Relaxed point defects in Ba2GaGeP (P21/m)

Each is one defect in a periodic cell, named by the atoms that it adds and removes. Nearby atoms may have rearranged, and its site needn't be the most stable one. Unless it was free, the lattice is the bulk crystal's, which may come from another functional.

P in place of one Ba atom (Ba19Ga10Ge10P11, charge +1), relaxed in r2SCAN:
50
Lattice="-1.7798 -9.0243 7.8318 -7.2201 -4.5121 -8.5997 8.9999 -9.0243 0.7679" pbc="T T T"
P -1.556 -10.043 -6.453
Ge 2.043 -12.417 -6.183
Ba -0.838 -12.398 -4.532
Ba -0.804 -7.789 -4.427
Ba -6.39 -10.158 -4.086
Ba 2.628 -14.678 -3.328
Ba 2.646 -10.127 -3.333
P -5.687 -12.448 -2.08
P -5.655 -7.914 -2.03
Ge -0.284 -14.704 -1.694
Ga -8.066 -12.417 -1.703
Ge -0.293 -10.11 -1.702
Ge -0.31 -19.167 -1.61
Ge -0.319 -5.663 -1.49
P 3.274 -12.411 -1.303
P 3.314 -7.854 -1.325
Ba -2.702 -12.426 -1.076
Ba -2.691 -3.396 -1.095
Ga 0.957 -16.956 -0.959
Ga 0.899 -12.409 -1.031
Ba -2.755 -16.937 -0.885
Ga 0.952 -7.87 -0.938
Ga 0.906 -3.373 -0.892
Ba -2.74 -7.891 -0.848
Ba 6.234 -7.883 -0.078
Ba -6.258 -14.646 0.176
Ba -6.223 -10.202 0.163
Ga -0.787 -14.807 0.878
Ba 2.741 -14.639 0.933
Ba 2.739 -10.14 0.899
Ga -0.802 -10.029 0.875
Ba 2.729 -5.634 0.938
Ga -0.951 -19.187 0.995
Ga -0.996 -5.637 1.046
P -3.15 -10.545 1.441
P -3.128 -14.283 1.469
Ge 0.249 -12.412 1.572
Ge 0.325 -16.99 1.668
Ge 0.287 -7.879 1.702
Ge 0.256 -3.396 1.697
Ga 8.009 -10.176 1.785
P 5.629 -14.776 2.146
P 5.634 -10.178 2.086
P -2.174 -12.407 2.241
Ba -2.615 -8.026 3.417
Ba 6.311 -12.463 4.082
Ba 0.611 -14.556 4.515
Ba 0.626 -10.226 4.52
Ge -2.101 -10.13 6.312
P 1.528 -12.392 6.572

P in place of one Ba atom (Ba19Ga10Ge10P11, charge -1), loosely relaxed in r2SCAN:
50
Lattice="-1.7798 -9.0243 7.8318 -7.2201 -4.5121 -8.5997 8.9999 -9.0243 0.7679" pbc="T T T"
P -1.545 -10.024 -6.43
Ge 2.024 -12.376 -6.21
Ba -0.767 -12.391 -4.517
Ba -0.786 -7.726 -4.435
Ba -6.425 -10.128 -4.096
Ba 2.687 -14.654 -3.328
Ba 2.719 -10.148 -3.332
P -5.708 -12.431 -2.165
P -5.612 -7.917 -2.051
Ga -8.076 -12.402 -1.73
Ge -0.3 -19.117 -1.61
Ge -0.235 -14.638 -1.64
Ge -0.23 -10.17 -1.64
Ge -0.244 -5.711 -1.5
P 3.4 -12.416 -1.346
P 3.374 -7.88 -1.321
Ba -2.584 -3.419 -1.192
Ba -2.768 -12.43 -1.038
Ga 1.03 -12.411 -0.959
Ga 0.99 -16.899 -0.938
Ga 1 -7.937 -0.925
Ga 0.962 -3.387 -0.887
Ba -2.724 -16.82 -0.818
Ba -2.673 -8.007 -0.788
Ba 6.29 -7.846 -0.067
Ba -6.211 -10.244 0.134
Ba -6.246 -14.557 0.171
Ba 2.848 -14.644 0.903
Ba 2.833 -10.171 0.887
Ba 2.753 -5.658 0.921
Ga -0.941 -19.107 1.002
Ga -0.828 -14.534 0.985
Ga -0.825 -10.324 0.991
Ga -0.908 -5.691 1.032
P -3.247 -10.489 1.349
P -3.248 -14.35 1.361
Ge 0.468 -12.434 1.635
Ge 0.306 -16.889 1.658
Ge 0.305 -7.99 1.69
Ge 0.313 -3.401 1.703
Ga 8.056 -10.163 1.763
P 5.718 -14.774 2.139
P 5.693 -10.18 2.081
P -4.025 -12.411 2.193
Ba -2.583 -8.084 3.381
Ba 6.351 -12.444 4.082
Ba 0.71 -14.572 4.545
Ba 0.651 -10.276 4.511
Ge -2.065 -10.122 6.299
P 1.574 -12.402 6.596

P in place of one Ba atom (Ba19Ga10Ge10P11, charge -3), loosely relaxed in r2SCAN:
50
Lattice="-1.7798 -9.0243 7.8318 -7.2201 -4.5121 -8.5997 8.9999 -9.0243 0.7679" pbc="T T T"
P -1.562 -10.095 -6.482
Ge 2.079 -12.325 -6.089
Ba -0.879 -12.377 -4.459
Ba -0.839 -7.756 -4.501
Ba -6.456 -10.172 -4.14
Ba 2.607 -14.615 -3.404
Ba 2.663 -10.11 -3.348
P -0.108 -4.115 -2.823
P -5.741 -7.883 -2.172
P -5.704 -12.397 -2.145
Ge -0.322 -19.095 -1.674
Ge -0.296 -14.623 -1.743
Ga -8.086 -12.276 -1.689
Ge -0.276 -10.185 -1.687
Ge -0.543 -6.061 -1.606
P 3.357 -12.408 -1.401
P 3.356 -7.89 -1.309
Ba -2.661 -3.391 -1.085
Ga 0.879 -16.862 -1.02
Ga 0.965 -12.407 -1.045
Ga 0.977 -8.005 -0.974
Ga 0.965 -3.101 -0.993
Ba -2.733 -16.867 -0.904
Ba -2.91 -8.066 -0.88
Ba -2.773 -12.421 -0.789
Ba 6.243 -7.817 -0.078
Ba -6.218 -14.563 0.133
Ba -6.238 -10.109 0.095
Ba 2.737 -14.621 0.824
Ba 2.77 -10.193 0.87
Ga -0.974 -5.699 0.943
Ba 2.718 -5.621 0.86
Ga -0.935 -19.123 1.004
Ga -0.957 -14.62 0.982
Ga -0.98 -10.21 0.982
P -3.321 -14.69 1.238
P -3.349 -10.207 1.353
Ge 0.334 -12.423 1.51
Ge 0.252 -3.389 1.538
Ge 0.321 -16.898 1.637
Ge 0.287 -7.959 1.65
Ga 8.05 -10.076 1.754
P 5.63 -14.701 2.063
P 5.668 -10.117 2.075
Ba -2.65 -7.982 3.321
Ba 6.35 -12.412 4.038
Ba 0.504 -10.285 4.411
Ba 0.758 -14.552 4.477
Ge -2.084 -9.886 6.301
P 1.572 -12.347 6.573

P in place of one Ga atom (Ba20Ga9Ge10P11, charge +1, atomic moments summing to 0.4 μB), loosely relaxed in r2SCAN:
50
Lattice="-1.7798 -9.0243 7.8318 -7.2201 -4.5121 -8.5997 8.9999 -9.0243 0.7679" pbc="T T T"
P -1.532 -10.152 -6.512
Ge 2.082 -12.435 -6.199
Ba -0.836 -12.423 -4.514
Ba -0.825 -7.912 -4.497
Ba -6.379 -10.153 -4.099
Ba 2.607 -14.713 -3.387
Ba 2.575 -10.099 -3.38
P -5.673 -12.429 -2.094
P -5.646 -7.902 -2.097
Ga -8.058 -12.423 -1.743
Ge -0.29 -19.163 -1.641
Ge -0.212 -14.601 -1.612
Ge -0.233 -10.208 -1.6
Ge -0.312 -5.625 -1.636
P 3.155 -12.41 -1.343
P 3.325 -7.887 -1.332
Ga 0.97 -16.952 -0.972
P 0.991 -12.416 -0.951
Ga 0.945 -7.866 -0.967
Ga 0.944 -3.376 -0.991
Ba -2.736 -16.937 -0.89
Ba -2.762 -12.417 -0.876
Ba -2.733 -7.903 -0.887
Ba 6.195 -12.408 -0.116
Ba 6.242 -7.895 -0.128
Ba -6.237 -14.678 0.118
Ba -6.237 -10.172 0.118
Ba 2.73 -14.705 0.887
Ba 2.718 -10.109 0.892
Ba 2.765 -5.62 0.884
Ga -0.926 -19.192 0.966
Ga -0.908 -14.667 0.981
Ga -0.92 -10.156 0.991
Ga -0.948 -5.626 0.967
P -3.293 -14.676 1.316
P -3.305 -10.155 1.315
Ge 0.307 -16.942 1.634
Ge 0.284 -7.889 1.63
Ge 0.279 -3.391 1.614
Ge 0.293 -12.418 1.706
Ga 8.042 -10.158 1.731
P 5.659 -14.662 2.072
P 5.648 -10.158 2.08
Ba -2.627 -7.899 3.336
Ba -2.663 -12.411 3.371
Ba 6.372 -12.42 4.09
Ba 0.849 -14.623 4.49
Ba 0.832 -10.172 4.484
Ge -2.093 -10.152 6.194
P 1.558 -12.401 6.516

Ba in place of one P atom (Ba21Ga10Ge10P9, charge +1), relaxed in r2SCAN:
50
Lattice="-1.7798 -9.0243 7.8318 -7.2201 -4.5121 -8.5997 8.9999 -9.0243 0.7679" pbc="T T T"
P -1.564 -10.131 -6.429
Ge 2.09 -12.373 -6.033
Ba -0.949 -12.43 -4.44
Ba -0.983 -7.817 -4.413
Ba -6.41 -10.156 -4.079
Ba 2.332 -14.682 -3.417
Ba 2.278 -10.091 -3.381
P -5.766 -7.785 -2.127
P -5.683 -12.352 -1.874
Ge -0.333 -19.151 -1.585
Ge -0.39 -14.662 -1.615
Ga -8.105 -12.376 -1.615
Ge -0.387 -10.092 -1.562
Ge -0.295 -5.714 -1.641
P 3.295 -8.02 -1.264
Ga 1.039 -12.36 -1.082
Ga 0.798 -16.867 -0.981
Ga 0.87 -7.905 -0.894
Ga 0.864 -3.482 -0.908
Ba -2.824 -16.904 -0.762
Ba -2.744 -12.38 -0.843
Ba -2.848 -7.915 -0.799
Ba 6.235 -7.899 -0.05
Ba 6.38 -12.439 -0.039
Ba -6.361 -14.857 0.055
Ba 2.646 -18.92 0.82
Ba 2.688 -14.609 0.806
Ba 2.726 -10.17 0.903
Ba 2.717 -5.723 0.931
Ga -0.941 -19.145 1.05
Ga -0.954 -14.616 0.985
Ga -0.933 -10.156 1.007
Ga -0.964 -5.707 1.061
P -3.39 -14.506 1.469
Ge 0.33 -12.399 1.538
P -3.365 -10.273 1.479
Ge 0.224 -16.828 1.74
Ga 8.089 -10.16 1.823
Ge 0.255 -7.952 1.769
Ge 0.219 -3.464 1.767
P 5.595 -14.715 2.125
P 5.66 -10.168 2.11
Ba -5.355 -12.362 2.493
Ba -2.71 -7.957 3.444
Ba -2.02 -12.425 3.59
Ba 6.21 -12.462 4.17
Ba 0.995 -14.804 4.506
Ba 0.961 -10.033 4.593
Ge -2.029 -10.145 6.244
P 1.484 -12.489 6.497

Ba in place of one P atom (Ba21Ga10Ge10P9, charge +3), relaxed in r2SCAN:
50
Lattice="-1.7798 -9.0243 7.8318 -7.2201 -4.5121 -8.5997 8.9999 -9.0243 0.7679" pbc="T T T"
P -1.555 -10.13 -6.453
Ge 2.117 -12.391 -6.07
Ba -0.998 -12.418 -4.442
Ba -0.984 -7.825 -4.432
Ba -6.415 -10.147 -4.065
Ba 2.271 -14.714 -3.408
Ba 2.228 -10.04 -3.398
P -5.743 -7.772 -2.137
P -5.683 -12.358 -1.946
Ge -0.324 -19.16 -1.562
Ge -0.375 -14.62 -1.553
Ga -8.074 -12.386 -1.644
Ge -0.311 -5.678 -1.572
Ge -0.379 -10.146 -1.522
P 3.294 -8.023 -1.284
Ga 1.049 -12.371 -1.073
Ga 0.847 -16.864 -0.969
Ga 0.901 -7.92 -0.898
Ga 0.92 -3.459 -0.914
Ba -2.799 -16.903 -0.797
Ba -2.778 -12.389 -0.82
Ba -2.832 -7.95 -0.827
Ba 6.222 -7.895 -0.083
Ba 6.378 -12.423 -0.014
Ba -6.337 -14.817 0.078
Ba 2.651 -18.965 0.826
Ba 2.673 -14.642 0.851
Ba 2.722 -10.155 0.922
Ga -0.963 -19.158 1.026
Ga -0.986 -14.621 1.005
Ga -0.973 -10.171 1.028
Ga -1.007 -5.711 1.025
Ba 2.73 -5.708 0.952
P -3.403 -14.479 1.523
Ge 0.352 -12.402 1.496
P -3.39 -10.308 1.538
Ge 0.214 -16.857 1.678
Ge 0.24 -7.946 1.689
Ge 0.209 -3.451 1.663
Ga 8.053 -10.139 1.814
P 5.583 -14.722 2.09
P 5.653 -10.153 2.111
Ba -5.322 -12.364 2.691
Ba -2.695 -7.931 3.416
Ba -1.946 -12.426 3.57
Ba 6.222 -12.474 4.126
Ba 0.993 -14.79 4.53
Ba 0.962 -10.047 4.582
Ge -2.046 -10.139 6.29
P 1.508 -12.469 6.508

Ba in place of one Ge atom (Ba21Ga10Ge9P10, charge +2), relaxed in r2SCAN:
50
Lattice="-1.7798 -9.0243 7.8318 -7.2201 -4.5121 -8.5997 8.9999 -9.0243 0.7679" pbc="T T T"
P -1.408 -10.326 -6.327
Ba -3.272 -12.423 -4.878
Ba -0.754 -7.91 -4.478
Ba 0.198 -12.431 -4.439
Ba -6.508 -10.024 -4.26
Ba 2.847 -14.892 -3.363
Ba 2.811 -9.934 -3.34
P -5.594 -12.385 -2.295
Ga -7.976 -12.375 -2.25
P -5.586 -7.974 -2.076
Ge -0.244 -14.671 -1.713
Ge -0.172 -10.14 -1.656
Ge -0.209 -5.602 -1.668
Ge -0.22 -19.178 -1.602
P 3.41 -12.439 -1.558
P 3.473 -7.826 -1.293
Ga 1.014 -16.913 -0.98
Ga 1.046 -12.46 -1.031
Ga 1.064 -7.856 -0.95
Ga 0.988 -3.357 -0.973
Ba -2.615 -12.423 -0.887
Ba -2.647 -7.909 -0.941
Ba -2.665 -16.976 -0.815
Ba 6.352 -12.373 -0.106
Ba 6.384 -7.881 -0.074
Ba -6.212 -14.611 -0.011
Ba -6.191 -10.163 0.017
Ba 2.832 -10.269 0.722
Ba 2.872 -14.669 0.833
Ba 2.84 -5.52 0.817
Ga -0.86 -14.659 0.929
Ga -0.821 -10.17 0.949
Ga -0.8 -5.665 0.949
Ga -0.652 -19.226 1.136
P -3.283 -14.684 1.293
P -3.238 -10.172 1.27
Ge 0.382 -16.842 1.605
Ge 0.381 -12.447 1.565
Ge 0.473 -7.954 1.671
Ge 0.349 -3.452 1.652
Ga 8.311 -10.146 1.877
P 5.8 -14.653 2.037
P 5.77 -9.999 2.214
Ba -2.569 -12.453 3.304
Ba -2.711 -7.914 3.27
Ba 6.324 -12.385 4.122
Ba 0.749 -10.263 4.353
Ba 0.943 -14.639 4.468
Ge -1.994 -10.086 6.218
P 1.615 -12.351 6.485

Ba in place of one Ge atom (Ba21Ga10Ge9P10, charge +4), loosely relaxed in r2SCAN:
50
Lattice="-1.7798 -9.0243 7.8318 -7.2201 -4.5121 -8.5997 8.9999 -9.0243 0.7679" pbc="T T T"
P -1.376 -10.359 -6.33
Ba -3.265 -12.409 -4.896
Ba -0.752 -7.939 -4.491
Ba 0.254 -12.441 -4.373
Ba -6.508 -10 -4.198
Ba 2.931 -14.873 -3.302
Ba 2.868 -9.925 -3.333
P -5.615 -12.386 -2.289
Ga -7.983 -12.349 -2.189
P -5.585 -7.967 -2.039
Ge -0.225 -14.675 -1.697
Ge -0.236 -19.16 -1.617
Ge -0.168 -10.144 -1.644
Ge -0.195 -5.589 -1.595
P 3.387 -12.43 -1.534
P 3.467 -7.812 -1.287
Ga 1.04 -12.461 -0.995
Ga 1.071 -7.839 -0.964
Ga 1.036 -3.33 -1.002
Ga 1.024 -16.908 -0.939
Ba -2.613 -12.445 -0.876
Ba -2.649 -7.922 -0.937
Ba -2.671 -16.987 -0.834
Ba 6.302 -12.443 -0.179
Ba 6.364 -7.869 -0.12
Ba -6.171 -14.619 0.01
Ba -6.168 -10.163 0.075
Ba 2.824 -10.249 0.719
Ba 2.854 -5.504 0.786
Ga -0.866 -14.697 0.928
Ba 2.863 -14.658 0.875
Ga -0.844 -10.181 0.935
Ga -0.867 -5.667 0.945
Ga -0.68 -19.238 1.048
P -3.263 -14.711 1.295
P -3.217 -10.17 1.278
Ge 0.415 -16.892 1.637
Ge 0.39 -12.452 1.579
Ge 0.477 -7.897 1.628
Ge 0.359 -3.348 1.574
Ga 8.134 -10.282 1.68
P 5.782 -14.635 2.043
P 5.797 -9.97 2.218
Ba -2.585 -12.464 3.276
Ba -2.707 -7.889 3.272
Ba 6.349 -12.377 4.125
Ba 0.692 -10.271 4.358
Ba 0.945 -14.637 4.463
Ge -2.019 -10.101 6.239
P 1.632 -12.327 6.46

Ba in place of one Ge atom (Ba21Ga10Ge9P10, charge +5, atomic moments summing to 0.3 μB), relaxed in r2SCAN:
50
Lattice="-1.7798 -9.0243 7.8318 -7.2201 -4.5121 -8.5997 8.9999 -9.0243 0.7679" pbc="T T T"
P -1.361 -10.339 -6.339
Ba -3.27 -12.398 -4.878
Ba -0.745 -7.933 -4.46
Ba 0.301 -12.438 -4.38
Ba -6.505 -10.022 -4.209
Ba 2.99 -14.901 -3.297
Ba 2.941 -9.904 -3.305
P -5.621 -12.391 -2.309
Ga -7.976 -12.373 -2.191
P -5.58 -7.983 -2.042
Ge -0.215 -14.678 -1.694
Ge -0.162 -10.157 -1.656
Ge -0.219 -19.176 -1.56
Ge -0.193 -5.597 -1.589
P 3.386 -12.431 -1.537
P 3.472 -7.805 -1.258
Ga 1.036 -16.902 -0.955
Ga 1.042 -12.461 -0.994
Ga 1.079 -7.842 -0.956
Ga 1.036 -3.346 -1.016
Ba -2.699 -16.913 -0.901
Ba -2.62 -12.426 -0.903
Ba -2.649 -7.941 -0.936
Ba 6.295 -12.479 -0.188
Ba 6.366 -7.877 -0.107
Ba -6.168 -14.627 -0.013
Ba -6.155 -10.168 0.046
Ba 2.824 -10.26 0.753
Ba 2.862 -5.493 0.82
Ga -0.889 -14.669 0.926
Ba 2.866 -14.662 0.875
Ga -0.844 -10.189 0.937
Ga -0.794 -19.035 0.991
Ga -0.878 -5.699 0.951
P -3.272 -14.716 1.292
P -3.218 -10.184 1.292
Ge 0.341 -3.367 1.547
Ge 0.408 -16.885 1.625
Ge 0.386 -12.462 1.581
Ge 0.471 -7.911 1.626
Ga 8.083 -10.36 1.685
P 5.777 -14.644 2.055
P 5.794 -9.961 2.237
Ba -2.597 -12.48 3.287
Ba -2.714 -7.894 3.277
Ba 6.352 -12.361 4.115
Ba 0.693 -10.263 4.343
Ba 0.961 -14.634 4.462
Ge -2.006 -10.098 6.287
P 1.621 -12.333 6.452

Ba in place of one Ge atom (Ba21Ga10Ge9P10, charge -1, atomic moments summing to 0.3 μB), relaxed in r2SCAN:
50
Lattice="-1.7798 -9.0243 7.8318 -7.2201 -4.5121 -8.5997 8.9999 -9.0243 0.7679" pbc="T T T"
P -1.743 -10.041 -6.417
Ba -1.003 -12.428 -4.438
Ba -0.846 -7.86 -4.399
Ba -6.148 -10.194 -4.157
Ba 2.595 -14.687 -3.32
Ba 2.655 -10.116 -3.331
P -5.634 -7.851 -2.111
P -5.713 -12.428 -1.833
Ge -0.294 -14.662 -1.638
Ge -0.283 -10.149 -1.648
Ge -0.281 -5.606 -1.63
Ge -0.294 -19.236 -1.427
P 3.373 -7.881 -1.381
P 3.303 -12.413 -1.342
Ga 0.929 -16.934 -0.958
Ga 0.932 -12.409 -0.999
Ga 0.964 -7.893 -1.004
Ga 0.913 -3.345 -0.96
Ba -2.735 -12.415 -0.866
Ba -2.673 -7.87 -0.914
Ba -2.692 -16.954 -0.848
Ba 6.23 -12.41 -0.102
Ba 6.21 -7.91 0.025
Ba -6.041 -9.845 0.132
Ba -6.009 -15.005 0.189
Ba 2.689 -10.15 0.816
Ba 2.68 -5.69 0.819
Ba 2.737 -14.598 0.87
Ba 0.829 -21.462 1.045
Ga -0.866 -14.616 0.993
Ga -0.88 -10.141 0.97
Ga -0.928 -5.69 1.007
Ga -1.08 -19.065 1.336
P -3.242 -10.15 1.289
P -3.218 -14.646 1.366
Ge 0.283 -16.838 1.648
Ge 0.324 -7.921 1.616
Ge 0.312 -12.378 1.66
Ge 0.234 -3.485 1.671
P 5.665 -14.68 2.071
Ga 7.882 -10.289 2.091
P 5.468 -10.288 2.206
Ba -2.78 -7.915 3.33
Ba -2.658 -12.365 3.373
Ba 6.341 -12.526 4.217
Ba 0.818 -14.645 4.458
Ba 1.042 -10.127 4.453
Ga -0.738 -7.883 5.752
Ge -2.09 -10.094 6.358
P 1.565 -12.448 6.492

Ga in place of one P atom (Ba20Ga11Ge10P9, charge -2), relaxed in r2SCAN:
50
Lattice="-1.7798 -9.0243 7.8318 -7.2201 -4.5121 -8.5997 8.9999 -9.0243 0.7679" pbc="T T T"
P -1.56 -10.172 -6.488
Ge 2.072 -12.408 -6.219
Ba -0.759 -12.404 -4.452
Ba -0.843 -7.893 -4.482
Ba -6.399 -10.169 -4.129
Ba 2.541 -14.742 -3.384
Ba 2.554 -10.05 -3.393
P -5.669 -12.412 -2.082
P -5.727 -7.958 -2.085
Ga -8.069 -12.41 -1.751
Ge -0.328 -19.188 -1.645
Ge -0.312 -14.66 -1.635
Ge -0.32 -10.114 -1.645
Ge -0.287 -5.644 -1.648
Ga 3.64 -12.394 -1.536
P 3.293 -7.845 -1.311
Ga 1.058 -12.394 -1.092
Ga 0.89 -16.935 -0.977
Ga 0.908 -7.884 -0.976
Ga 0.939 -3.392 -0.969
Ba -2.751 -16.938 -0.858
Ba -2.724 -12.405 -0.898
Ba -2.793 -7.85 -0.904
Ba 6.217 -7.945 -0.118
Ba 6.38 -12.41 -0.046
Ba -6.262 -14.653 0.144
Ba -6.262 -10.159 0.148
Ba 2.744 -14.638 0.845
Ba 2.768 -10.172 0.861
Ba 2.734 -5.642 0.9
Ga -0.945 -19.192 0.978
Ga -0.933 -14.644 0.974
Ga -0.931 -10.159 0.965
Ga -0.918 -5.684 1.006
P -3.325 -14.665 1.312
P -3.325 -10.14 1.302
Ge 0.292 -12.407 1.646
Ge 0.307 -3.405 1.648
Ge 0.288 -16.917 1.652
Ge 0.307 -7.935 1.68
Ga 8.081 -10.131 1.776
P 5.687 -14.685 2.138
P 5.692 -10.133 2.152
Ba -2.614 -7.932 3.35
Ba -2.853 -12.414 3.387
Ba 6.377 -12.417 4.139
Ba 0.813 -14.632 4.456
Ba 0.826 -10.16 4.472
Ge -2.051 -10.136 6.203
P 1.553 -12.406 6.521

Ga in place of one P atom (Ba20Ga11Ge10P9, charge -1, atomic moments summing to 0.4 μB), relaxed in r2SCAN:
50
Lattice="-1.7798 -9.0243 7.8318 -7.2201 -4.5121 -8.5997 8.9999 -9.0243 0.7679" pbc="T T T"
P -1.544 -10.163 -6.495
Ge 2.076 -12.406 -6.222
Ba -0.779 -12.411 -4.465
Ba -0.844 -7.896 -4.485
Ba -6.394 -10.148 -4.11
Ba 2.532 -14.731 -3.425
Ba 2.516 -10.054 -3.444
P -5.67 -12.408 -2.089
P -5.704 -7.895 -2.084
Ga -8.065 -12.407 -1.744
Ge -0.307 -19.175 -1.643
Ge -0.313 -14.658 -1.633
Ge -0.332 -10.117 -1.649
Ge -0.285 -5.651 -1.624
Ga 3.555 -12.389 -1.527
P 3.307 -7.907 -1.314
Ga 1.008 -12.381 -1.069
Ga 0.906 -16.913 -0.975
Ga 0.919 -7.907 -0.968
Ga 0.937 -3.393 -0.958
Ba -2.753 -16.933 -0.87
Ba -2.732 -12.409 -0.903
Ba -2.78 -7.879 -0.888
Ba 6.385 -12.42 -0.05
Ba 6.237 -7.924 -0.117
Ba -6.253 -14.65 0.14
Ba -6.252 -10.151 0.136
Ba 2.731 -14.641 0.885
Ba 2.753 -10.16 0.903
Ba 2.745 -5.655 0.897
Ga -0.933 -19.187 0.962
Ga -0.931 -14.642 0.973
Ga -0.933 -10.167 0.966
Ga -0.92 -5.686 1.007
P -3.32 -14.668 1.314
P -3.321 -10.147 1.312
Ge 0.299 -16.911 1.649
Ge 0.292 -12.41 1.648
Ge 0.309 -7.932 1.667
Ge 0.304 -3.407 1.656
Ga 8.081 -10.13 1.759
P 5.684 -14.685 2.13
P 5.691 -10.144 2.127
Ba -2.775 -12.413 3.363
Ba -2.606 -7.928 3.354
Ba 6.369 -12.42 4.132
Ba 0.805 -14.653 4.482
Ba 0.815 -10.162 4.486
Ge -2.054 -10.14 6.211
P 1.544 -12.414 6.523

Ga in place of one Ba atom (Ba19Ga11Ge10P10, charge +1), loosely relaxed in r2SCAN:
50
Lattice="-1.7798 -9.0243 7.8318 -7.2201 -4.5121 -8.5997 8.9999 -9.0243 0.7679" pbc="T T T"
P -1.54 -10.076 -6.459
Ge 2.064 -12.434 -6.197
Ba -0.833 -12.405 -4.517
Ba -0.821 -7.804 -4.448
Ba -6.401 -10.171 -4.084
Ba 2.668 -10.122 -3.369
Ba 2.646 -14.675 -3.339
P -5.689 -12.455 -2.125
P -5.649 -7.903 -2.078
Ge -0.277 -14.671 -1.656
Ga -8.06 -12.41 -1.734
Ge -0.292 -10.131 -1.715
Ge -0.304 -19.165 -1.622
P 3.332 -7.858 -1.367
Ge -0.239 -5.675 -1.352
P 3.295 -12.403 -1.342
Ba -2.668 -3.407 -1.088
Ga 0.96 -16.923 -0.97
Ba -2.729 -12.442 -1.025
Ga 0.934 -12.404 -1.043
Ga 0.984 -7.937 -0.997
Ga 0.952 -3.389 -0.903
Ba -2.728 -16.887 -0.821
Ba -2.751 -7.928 -0.823
Ba 6.248 -7.868 -0.096
Ba -6.237 -10.181 0.109
Ba -6.228 -14.626 0.156
Ga -0.863 -10.143 0.848
Ga -0.84 -14.684 0.946
Ba 2.73 -14.651 0.903
Ba 2.766 -10.17 0.889
Ba 2.754 -5.669 0.916
Ga -0.929 -19.18 0.993
Ga -1.044 -5.615 1.108
P -3.242 -10.388 1.346
P -3.184 -14.364 1.503
Ge 0.303 -12.429 1.645
Ge 0.253 -7.911 1.564
Ge 0.316 -16.955 1.652
Ge 0.216 -3.403 1.673
Ga 8.011 -10.17 1.807
P 5.651 -10.171 2.08
P 5.613 -14.748 2.18
Ga -2.259 -12.311 2.506
Ba -2.653 -8.075 3.382
Ba 6.265 -12.435 4.13
Ba 0.607 -14.548 4.489
Ba 0.641 -10.269 4.495
Ge -2.058 -10.157 6.324
P 1.557 -12.401 6.573

Ga in place of one Ba atom (Ba19Ga11Ge10P10, charge -1), relaxed in r2SCAN:
50
Lattice="-1.7798 -9.0243 7.8318 -7.2201 -4.5121 -8.5997 8.9999 -9.0243 0.7679" pbc="T T T"
P -1.556 -10.071 -6.483
Ge 2.061 -12.402 -6.189
Ba -0.817 -12.406 -4.542
Ba -0.823 -7.767 -4.485
Ba -6.43 -10.169 -4.11
Ba 2.654 -14.672 -3.37
Ba 2.668 -10.097 -3.373
P -5.702 -12.463 -2.139
P -5.647 -7.915 -2.085
Ge -0.262 -14.661 -1.714
Ga -8.077 -12.416 -1.725
Ge -0.269 -10.138 -1.716
Ge -0.313 -19.151 -1.634
Ge -0.322 -5.677 -1.515
P 3.371 -12.398 -1.404
P 3.322 -7.832 -1.365
Ga 0.987 -12.395 -1.05
Ba -2.653 -3.406 -1.107
Ga 0.953 -16.918 -0.988
Ba -2.744 -12.423 -1.001
Ga 0.951 -7.895 -0.964
Ba -2.759 -16.871 -0.859
Ga 0.895 -3.382 -0.912
Ba -2.736 -7.954 -0.823
Ba 6.246 -7.87 -0.096
Ba -6.241 -14.643 0.132
Ba -6.224 -10.19 0.102
Ga -0.845 -14.653 0.886
Ba 2.766 -14.618 0.868
Ga -0.86 -10.185 0.892
Ba 2.763 -10.156 0.851
Ba 2.724 -5.644 0.894
Ga -0.939 -19.151 0.975
Ga -0.966 -5.671 1.03
P -3.217 -14.429 1.383
P -3.245 -10.396 1.363
Ge 0.321 -16.927 1.628
Ge 0.356 -12.409 1.566
Ge 0.294 -7.939 1.676
Ge 0.271 -3.397 1.695
Ga 8.031 -10.163 1.776
P 5.649 -14.736 2.11
P 5.65 -10.17 2.07
Ga -2.252 -12.397 2.639
Ba -2.639 -8.035 3.339
Ba 6.318 -12.446 4.07
Ba 0.568 -14.522 4.443
Ba 0.577 -10.274 4.442
Ge -2.112 -10.124 6.299
P 1.517 -12.4 6.541
